Relaxed structures: P42/mnm TaO2(110) on I4/mmm Y2BiO2(101)

4 cells of TaO2(110) on 3 of Y2BiO2(101), with [1-1-2] along [1-3-1]; the film is strained by +1.3% and −0.4% in the plane and −0.4% along its normal. The learned potential PET-MAD placed the film on the substrate, for up to three pairs of terminations. DFT then relaxed up to 6 Å on each side of the interface, with the rest of the substrate held and the rest of the film rigid, and the same atoms of each slab alone.

The interface (12 Bi, 88 O, 32 Ta and 24 Y atoms), relaxed in r2SCAN+rVV10:
156
Lattice="-5.7828 -6.9724 0 5.7828 -6.9724 0 0 0 40.32" pbc="T T F"
Bi -0.009 -9.972 6.607
Bi -1.936 -3 6.607
Bi 1.919 -3 6.607
O -0.005 -13.569 6.753
O -1.932 -6.596 6.753
O 1.923 -6.596 6.753
Y -3.862 -5.636 7.024
Y -0.007 -5.636 7.024
Y 3.848 -5.636 7.024
Y -1.931 -8.024 8.413
Y 1.924 -8.024 8.413
Y -0.004 -1.051 8.413
O -3.858 -6.948 8.735
O -0.003 -6.948 8.735
O 3.852 -6.948 8.735
Bi 0.005 -10.779 9.618
Bi -1.923 -3.806 9.618
Bi 1.932 -3.806 9.618
O -1.929 -7.508 10.596
O 1.926 -7.508 10.596
O -0.002 -0.535 10.596
Y -3.859 -6.448 10.911
Y -0.004 -6.448 10.911
Y 3.851 -6.448 10.911
Y -1.928 -9.12 12.13
Y 1.928 -9.12 12.13
Y 0 -2.147 12.13
O -3.855 -8.061 12.434
O 0 -8.061 12.434
O 3.855 -8.061 12.434
Bi 0 -11.813 13.361
Bi -1.928 -4.841 13.361
Bi 1.928 -4.841 13.361
O -1.928 -8.594 14.287
O 1.928 -8.594 14.287
O 0 -1.621 14.287
Y -3.855 -7.535 14.592
Y 0 -7.535 14.592
Y 3.855 -7.535 14.592
Y -1.927 -10.2 15.824
Y 1.926 -10.208 15.796
Y 0.004 -3.268 15.788
O -3.853 -9.163 16.197
O 0 -9.153 16.238
O 3.855 -9.168 16.158
Bi 0.014 -12.945 16.965
Bi -1.947 -6.102 17.042
Bi 1.921 -6.071 17.009
O -0.011 -2.841 18.021
O 1.955 -9.75 18.108
O -1.941 -9.77 18.154
Y -3.918 -8.729 18.346
Y 3.911 -8.656 18.284
Y 0.011 -8.732 18.398
Y -3.821 -4.676 19.191
Y 3.759 -4.743 19.239
Y -0.011 -4.875 19.271
O 1.764 -3.655 19.816
O -1.778 -3.515 19.844
O 4.214 -6.978 20.016
O 0.064 -10.464 20.062
O -4.337 -6.922 20.147
O 1.214 -6.87 20.585
O -1.444 -6.728 20.61
O -3.224 -4.803 21.557
O 0.271 -2.127 21.577
O 2.511 -9.101 21.653
Ta 3.011 -7.153 21.699
Ta 5.579 -7.128 21.678
Ta -3.068 -6.865 21.661
O 3.029 -5.102 21.674
O 0.011 -4.688 21.707
Ta -1.472 -3.079 21.701
O -2.851 -8.836 21.771
Ta 1.775 -3.515 21.805
O -0.131 -12.096 21.948
Ta -1.384 -10.41 21.93
Ta 1.088 -10.463 22.021
O -0.127 -8.762 22.173
Ta -0.039 -6.82 22.159
O -4.423 -6.962 23.219
O 1.622 -6.812 23.218
O -1.774 -6.637 23.186
O 4.298 -7.172 23.34
O -1.647 -3.346 23.595
O -1.651 -10.577 23.837
O 1.402 -3.445 23.791
O 1.358 -10.515 23.921
Ta -4.206 -6.864 25.185
Ta -1.445 -6.898 25.182
Ta 1.115 -6.88 25.183
Ta -0.226 -3.286 25.234
O -0.087 -12.592 25.279
Ta -0.192 -10.512 25.329
Ta 2.953 -10.268 25.273
O -0.125 -8.548 25.263
O -2.937 -8.431 25.27
O 2.563 -8.295 25.312
Ta 4.237 -7.187 25.262
O 2.825 -5.576 25.326
O -0.117 -5.274 25.278
Ta 2.822 -3.569 25.332
O -2.949 -5.359 25.353
O 0.146 -1.296 25.351
O -1.553 -10.422 26.779
O 1.339 -10.422 26.779
O -1.553 -3.45 26.779
O 1.339 -3.45 26.779
O -4.444 -6.94 27.295
O -1.553 -6.94 27.295
O 1.339 -6.94 27.295
O 4.23 -6.94 27.295
Ta -2.997 -6.939 28.724
Ta -0.105 -6.939 28.724
Ta 2.786 -6.939 28.724
Ta 5.678 -6.939 28.724
Ta -1.552 -10.425 28.806
Ta 1.339 -10.425 28.806
Ta -1.552 -3.453 28.806
Ta 1.339 -3.453 28.806
O -0.107 -11.915 28.854
O -3.001 -8.934 28.861
O -0.11 -8.934 28.861
O 2.782 -8.934 28.861
O -2.998 -4.942 28.854
O -0.107 -4.942 28.854
O 2.785 -4.942 28.854
O -0.11 -1.962 28.861
O -4.445 -6.935 30.247
O -1.553 -6.934 30.247
O 1.338 -6.934 30.247
O 4.229 -6.934 30.247
O -1.549 -10.433 30.933
O 1.343 -10.433 30.933
O -1.549 -3.461 30.933
O 1.343 -3.461 30.933
Ta -4.43 -6.946 32.097
Ta -1.539 -6.946 32.097
Ta 1.352 -6.946 32.097
Ta 4.244 -6.946 32.097
Ta -0.1 -10.436 32.413
Ta 2.791 -10.436 32.413
Ta -0.1 -3.464 32.413
Ta 2.792 -3.464 32.413
O -2.99 -8.347 32.531
O -0.098 -8.347 32.531
O 2.793 -8.347 32.531
O -0.098 -1.375 32.531
O -0.099 -12.522 32.551
O -2.991 -5.55 32.551
O -0.099 -5.55 32.551
O 2.792 -5.55 32.551
O -1.546 -10.422 33.648
O 1.345 -10.422 33.648
O -1.546 -3.449 33.648
O 1.345 -3.449 33.648

The strained slab of P42/mnm TaO2(110) alone (64 O and 32 Ta atoms), relaxed in r2SCAN+rVV10:
96
Lattice="-5.7828 -6.9724 0 5.7828 -6.9724 0 0 0 26.88" pbc="T T F"
O 1.39 -6.812 6.871
O 4.367 -6.835 6.854
O -4.525 -6.747 6.921
O -1.521 -6.662 6.868
O 2.586 -9.06 7.751
O 0.179 -2.052 7.906
O -2.927 -8.783 8.037
Ta -3.06 -6.695 7.987
Ta -0.035 -6.738 8.043
O 2.854 -4.895 8.049
O -0.025 -4.56 8.019
Ta 2.967 -7.048 8.06
O -3.017 -4.604 8.071
O -0.114 -8.71 8.178
Ta 1.099 -10.371 8.336
Ta -1.495 -10.324 8.259
Ta -1.518 -3.069 8.261
O -0.1 -11.955 8.437
Ta 5.618 -7.03 8.416
Ta 1.627 -3.385 8.374
O -4.199 -6.887 9.602
O 1.34 -6.771 9.574
O -1.481 -6.675 9.578
O 3.973 -6.636 9.707
O -1.537 -3.23 10.092
O -1.515 -10.206 10.175
O 1.301 -10.147 10.232
O 1.364 -3.319 10.229
Ta -1.446 -6.764 11.535
Ta -4.539 -6.778 11.577
Ta 1.305 -6.765 11.559
Ta 4.4 -6.75 11.594
O -2.982 -5.308 11.631
O 0.016 -12.161 11.702
Ta -2.901 -10.261 11.716
Ta -0.213 -10.236 11.709
Ta 2.864 -10.247 11.701
O -2.956 -8.222 11.672
O 2.827 -8.217 11.669
O 2.789 -5.287 11.709
Ta -0.227 -3.305 11.709
O -0.041 -1.378 11.713
O -0.028 -8.258 11.799
O -0.013 -5.269 11.794
O -1.54 -10.24 13.175
O 1.352 -10.24 13.175
O -1.54 -3.267 13.175
O 1.352 -3.267 13.175
O -4.431 -6.758 13.691
O -1.54 -6.758 13.691
O 1.352 -6.758 13.691
O 4.243 -6.758 13.691
Ta -0.092 -13.729 15.12
Ta -2.983 -6.757 15.12
Ta -0.092 -6.757 15.12
Ta 2.799 -6.757 15.12
Ta -1.539 -10.243 15.202
Ta 1.353 -10.243 15.202
Ta -1.539 -3.271 15.202
Ta 1.353 -3.271 15.202
O -0.094 -11.733 15.25
O -2.988 -8.752 15.258
O -0.097 -8.752 15.258
O 2.795 -8.752 15.258
O -2.985 -4.76 15.25
O -0.094 -4.76 15.25
O 2.798 -4.76 15.25
O -0.097 -1.78 15.258
O -4.432 -6.752 16.644
O -1.54 -6.752 16.644
O 1.351 -6.752 16.644
O 4.242 -6.752 16.644
O -1.536 -10.251 17.329
O 1.356 -10.251 17.329
O -1.536 -3.279 17.329
O 1.356 -3.279 17.329
Ta -4.417 -6.764 18.494
Ta -1.526 -6.764 18.494
Ta 1.366 -6.764 18.494
Ta 4.257 -6.764 18.494
Ta -2.978 -10.254 18.809
Ta -0.087 -10.254 18.809
Ta 2.805 -10.254 18.809
Ta -0.087 -3.281 18.809
O -0.086 -12.34 18.947
O -2.977 -8.165 18.927
O -0.085 -8.165 18.927
O 2.806 -8.165 18.927
O -2.978 -5.367 18.947
O -0.086 -5.367 18.947
O 2.805 -5.367 18.947
O -0.085 -1.192 18.927
O -1.533 -10.239 20.044
O 1.358 -10.239 20.044
O -1.533 -3.267 20.044
O 1.358 -3.267 20.044

The interface (12 Bi, 88 O, 32 Ta and 24 Y atoms), relaxed in r2SCAN+rVV10:
156
Lattice="-5.7828 -6.9724 0 5.7828 -6.9724 0 0 0 40.96" pbc="T T F"
Y -1.926 -8.51 6.708
Y 1.929 -8.51 6.708
O -3.856 -7.544 6.651
O 0 -7.544 6.651
O 3.855 -7.544 6.651
Y 0.001 -1.538 6.708
Bi -0.004 -10.994 7.972
Bi -1.931 -4.022 7.972
Bi 1.924 -4.022 7.972
O -1.928 -7.684 8.63
O 1.927 -7.684 8.63
O -0.001 -0.712 8.63
Y -3.858 -6.626 8.792
Y -0.003 -6.626 8.792
Y 3.853 -6.626 8.792
Y -1.928 -9.19 10.283
Y 1.927 -9.19 10.283
Y -0.001 -2.217 10.283
O -3.856 -8.06 10.501
O -0.001 -8.06 10.501
O 3.854 -8.06 10.501
Bi 0 -11.813 11.452
Bi -1.928 -4.841 11.452
Bi 1.928 -4.841 11.452
O -1.928 -8.594 12.379
O 1.928 -8.594 12.379
O 0 -1.621 12.379
Y -3.855 -7.535 12.683
Y 0 -7.535 12.683
Y 3.855 -7.535 12.683
Y -1.928 -10.185 13.926
Y 1.928 -10.185 13.926
Y 0 -3.213 13.926
O -3.855 -9.126 14.231
O 0 -9.126 14.231
O 3.855 -9.126 14.231
Bi -1.934 -5.786 14.841
Bi 1.913 -5.758 14.779
Bi 0.007 -12.759 14.918
O -1.934 -9.579 16.223
O 1.943 -9.562 16.168
Y -3.861 -8.43 16.32
Y 0.016 -8.389 16.259
Y 3.849 -8.357 16.275
O -0.003 -2.583 16.27
Bi -1.858 -6.208 17.988
Bi 1.837 -6.14 18.013
Bi 0.051 -13.257 18.108
Y 1.953 -10.6 18.133
Y -1.855 -10.607 18.171
O 0.066 -9.523 18.17
O 3.761 -9.387 18.247
Y -0.067 -3.438 18.333
O 1.973 -2.538 18.386
Y 0.163 -8.189 19.938
Y 3.594 -7.974 20.038
Y -3.414 -8.212 20.112
O -1.58 -9.55 20.291
O 1.874 -9.627 20.404
O -0.508 -2.6 20.454
O -4.036 -6.299 20.864
O -1.18 -6.671 21.007
O 1.744 -6.711 21.326
O 4.538 -6.455 21.361
O -0.009 -11.158 22.173
O -2.308 -4.156 22.166
Ta -1.57 -9.846 22.332
O 0.137 -8.602 22.276
Ta 0.509 -13.085 22.407
Ta 1.706 -10.142 22.387
O 3.304 -8.533 22.444
Ta 0.135 -6.404 22.448
O 0.373 -4.453 22.412
Ta -0.87 -2.787 22.361
O 0.504 -1.256 22.448
O -2.694 -8.18 22.512
Ta -2.68 -6.097 22.456
O 3.085 -4.535 22.752
Ta 1.676 -2.883 22.772
Ta 3.192 -6.452 22.907
O 1.47 -6.66 23.922
O 4.911 -6.396 23.905
O -4.024 -6.288 24.026
O -1.186 -6.34 23.967
O 1.789 -9.976 24.331
O -1.144 -9.832 24.349
O -1.035 -2.928 24.357
O 1.845 -2.822 24.664
Ta 0.294 -9.899 25.904
Ta -3.982 -6.434 25.939
Ta -1.206 -6.381 25.944
Ta 1.901 -6.442 25.878
Ta 4.508 -6.428 25.861
Ta -2.398 -2.97 25.912
O 0.28 -11.915 25.983
Ta -2.372 -9.899 25.971
O 3.137 -8.032 25.981
O -2.584 -7.904 26.047
O 0.268 -7.877 25.985
O 0.388 -4.966 25.952
O 3.167 -4.833 26.009
Ta 0.247 -2.944 25.985
O 0.303 -0.907 25.996
O -2.697 -4.897 26.057
O -1.098 -9.885 27.457
O 1.794 -9.885 27.457
O -1.098 -2.912 27.457
O 1.794 -2.912 27.457
O -3.989 -6.402 27.973
O -1.098 -6.402 27.973
O 1.794 -6.402 27.973
O 4.685 -6.403 27.973
Ta 0.35 -13.374 29.402
Ta -2.542 -6.402 29.402
Ta 0.35 -6.402 29.402
Ta 3.241 -6.402 29.402
O 0.348 -11.378 29.532
Ta -1.097 -9.888 29.484
Ta 1.794 -9.888 29.484
O -2.546 -8.397 29.54
O 0.345 -8.397 29.54
O 3.237 -8.397 29.54
O -2.543 -4.405 29.532
O 0.348 -4.405 29.532
O 3.24 -4.405 29.532
Ta -1.097 -2.916 29.484
Ta 1.794 -2.916 29.484
O 0.345 -1.425 29.54
O -3.99 -6.397 30.926
O -1.099 -6.397 30.926
O 1.793 -6.397 30.926
O 4.684 -6.397 30.926
O -1.094 -9.896 31.611
O 1.798 -9.896 31.611
O -1.094 -2.924 31.611
O 1.798 -2.924 31.611
Ta -3.975 -6.409 32.776
Ta -1.084 -6.409 32.776
Ta 1.807 -6.409 32.776
Ta 4.699 -6.409 32.776
Ta -2.536 -9.899 33.092
Ta 0.355 -9.899 33.092
Ta 3.246 -9.899 33.092
Ta 0.355 -2.926 33.092
O 0.356 -11.985 33.229
O -2.535 -7.81 33.21
O 0.356 -7.81 33.21
O 3.248 -7.81 33.21
O -2.536 -5.012 33.229
O 0.356 -5.012 33.229
O 3.247 -5.012 33.229
O 0.356 -0.838 33.21
O -1.091 -9.884 34.326
O 1.8 -9.884 34.326
O -1.091 -2.912 34.326
O 1.8 -2.912 34.326

The interface (12 Bi, 88 O, 32 Ta and 24 Y atoms), relaxed in r2SCAN+rVV10:
156
Lattice="-5.7828 -6.9724 0 5.7828 -6.9724 0 0 0 43.2" pbc="T T F"
O -0.004 -13.321 7.348
O -1.931 -6.348 7.348
O 1.924 -6.348 7.348
Y -3.859 -5.411 7.8
Y -0.004 -5.411 7.8
Y 3.851 -5.411 7.8
Y -1.93 -7.942 8.99
Y 1.925 -7.942 8.99
Y -0.003 -0.97 8.99
O -3.858 -6.917 9.263
O -0.003 -6.917 9.263
O 3.852 -6.917 9.263
Bi -0.013 -10.598 9.889
Bi -1.941 -3.626 9.889
Bi 1.914 -3.626 9.889
O -1.929 -7.445 11.108
O 1.926 -7.445 11.108
O -0.002 -0.472 11.108
Y -3.858 -6.387 11.504
Y -0.003 -6.387 11.504
Y 3.852 -6.387 11.504
Y -1.928 -9.12 12.643
Y 1.928 -9.12 12.643
Y 0 -2.147 12.643
O -3.855 -8.061 12.947
O 0 -8.061 12.947
O 3.855 -8.061 12.947
Bi 0 -11.813 13.873
Bi -1.928 -4.841 13.873
Bi 1.928 -4.841 13.873
O -1.928 -8.594 14.8
O 1.928 -8.594 14.8
O 0 -1.621 14.8
Y -3.855 -7.535 15.104
Y 0 -7.535 15.104
Y 3.855 -7.535 15.104
Y 1.91 -10.09 16.415
Y 0.002 -3.177 16.393
Y -1.926 -10.098 16.515
O -3.854 -9.087 16.685
O 3.866 -9.071 16.655
O -0.027 -9.018 16.715
Bi 1.935 -5.729 17.167
Bi 0.324 -12.74 17.504
Bi -2.335 -5.793 17.553
O 1.909 -9.506 18.529
O 0 -2.657 18.525
O -1.93 -9.547 18.7
Y 3.856 -8.547 18.819
Y -3.886 -8.528 18.864
Y 0.007 -8.472 18.901
Y 1.938 -10.958 20.28
O -1.944 -3.083 20.294
Y -0.023 -3.947 20.368
O 0.132 -9.869 20.488
O 1.789 -2.869 20.531
Y -1.922 -10.408 20.957
Bi 2.172 -6.592 21.025
Bi 5.283 -6.563 20.969
Bi -1.844 -6.84 21.307
O 2.448 -10.604 22.566
O -0.47 -3.367 22.59
O -0.628 -10.415 22.977
O 2.612 -3.38 22.984
O -4.723 -8.154 23.845
O 1.077 -12.541 23.911
Ta 1.062 -10.37 23.893
O 3.843 -8.2 23.92
Ta 2.164 -6.815 23.935
Ta 5.298 -6.783 23.864
Ta 0.948 -3.261 23.879
O 0.96 -8.428 24.019
Ta -3.083 -6.868 23.977
Ta -1.941 -3.285 24.026
Ta -0.443 -6.84 24.096
O 0.92 -5.239 24.079
O 3.833 -5.504 24.191
O -1.862 -5.258 24.254
O -1.857 -8.437 24.429
Ta -1.889 -10.383 24.558
O 2.335 -10.372 25.448
O -0.385 -3.108 25.416
O -0.173 -10.642 25.49
O 2.158 -3.352 25.503
O 5.368 -6.934 25.915
O 2.404 -6.909 26.029
O -3.302 -6.834 26.006
O -0.424 -6.85 26.108
Ta -0.557 -10.399 27.42
Ta 2.531 -10.373 27.416
Ta -4.83 -6.869 27.45
Ta 3.996 -6.883 27.435
Ta 2.576 -3.362 27.425
Ta -0.509 -3.345 27.395
O 1.046 -11.847 27.55
O 0.981 -8.914 27.486
Ta -1.964 -6.873 27.506
Ta 1.052 -6.87 27.5
O -1.802 -4.891 27.526
O 0.973 -4.83 27.49
O 1.046 -1.903 27.544
O -1.792 -8.784 27.586
O 3.805 -8.834 27.59
O 3.793 -4.969 27.573
O -3.333 -6.868 28.955
O -0.442 -6.868 28.955
O 2.449 -6.868 28.955
O 5.341 -6.868 28.955
O -0.442 -10.358 29.471
O 2.449 -10.358 29.471
O -0.442 -3.386 29.471
O 2.449 -3.386 29.471
Ta -1.886 -10.357 30.9
Ta 1.005 -10.357 30.9
Ta -1.886 -3.385 30.9
Ta 1.005 -3.385 30.9
O 1.001 -12.353 31.037
O -1.887 -8.361 31.03
O 1.004 -8.361 31.03
O 3.895 -8.361 31.03
Ta -3.333 -6.872 30.982
Ta -0.441 -6.872 30.982
Ta 2.45 -6.872 30.982
Ta 5.341 -6.872 30.982
O -1.89 -5.38 31.037
O 1.001 -5.38 31.037
O 3.892 -5.38 31.037
O 1.004 -1.389 31.03
O -0.443 -10.353 32.423
O 2.448 -10.353 32.423
O -0.443 -3.381 32.423
O 2.448 -3.381 32.423
O -3.329 -6.88 33.108
O -0.438 -6.88 33.108
O 2.453 -6.88 33.108
O 5.345 -6.88 33.108
Ta -0.428 -10.365 34.273
Ta 2.463 -10.364 34.273
Ta -0.428 -3.392 34.273
Ta 2.463 -3.392 34.273
Ta -4.772 -6.882 34.589
Ta -1.881 -6.882 34.589
Ta 1.011 -6.882 34.589
Ta 3.902 -6.882 34.589
O 1.012 -11.766 34.707
O -1.88 -8.968 34.727
O 1.011 -8.968 34.727
O 3.903 -8.968 34.727
O -1.879 -4.793 34.707
O 1.012 -4.793 34.707
O 3.904 -4.793 34.707
O 1.011 -1.996 34.727
O -3.327 -6.868 35.824
O -0.436 -6.868 35.824
O 2.456 -6.868 35.824
O 5.347 -6.868 35.824
